Relaxed crystal structures

Mo3Ge (P42/nbc), relaxed in r2SCAN:
{"group": "P4_2/nbc", "origin": 2, "cell": {"a": 9.921, "c": 5.021}, "sites": [["Mo", "8h", 0.5934, 0.25, 0], ["Mo", "8j", 0.0365, 0.0365, 0.25], ["Mo", "8j", 0.6637, 0.6637, 0.25], ["Ge", "8i", 0.5453, 0.25, 0.5]]}
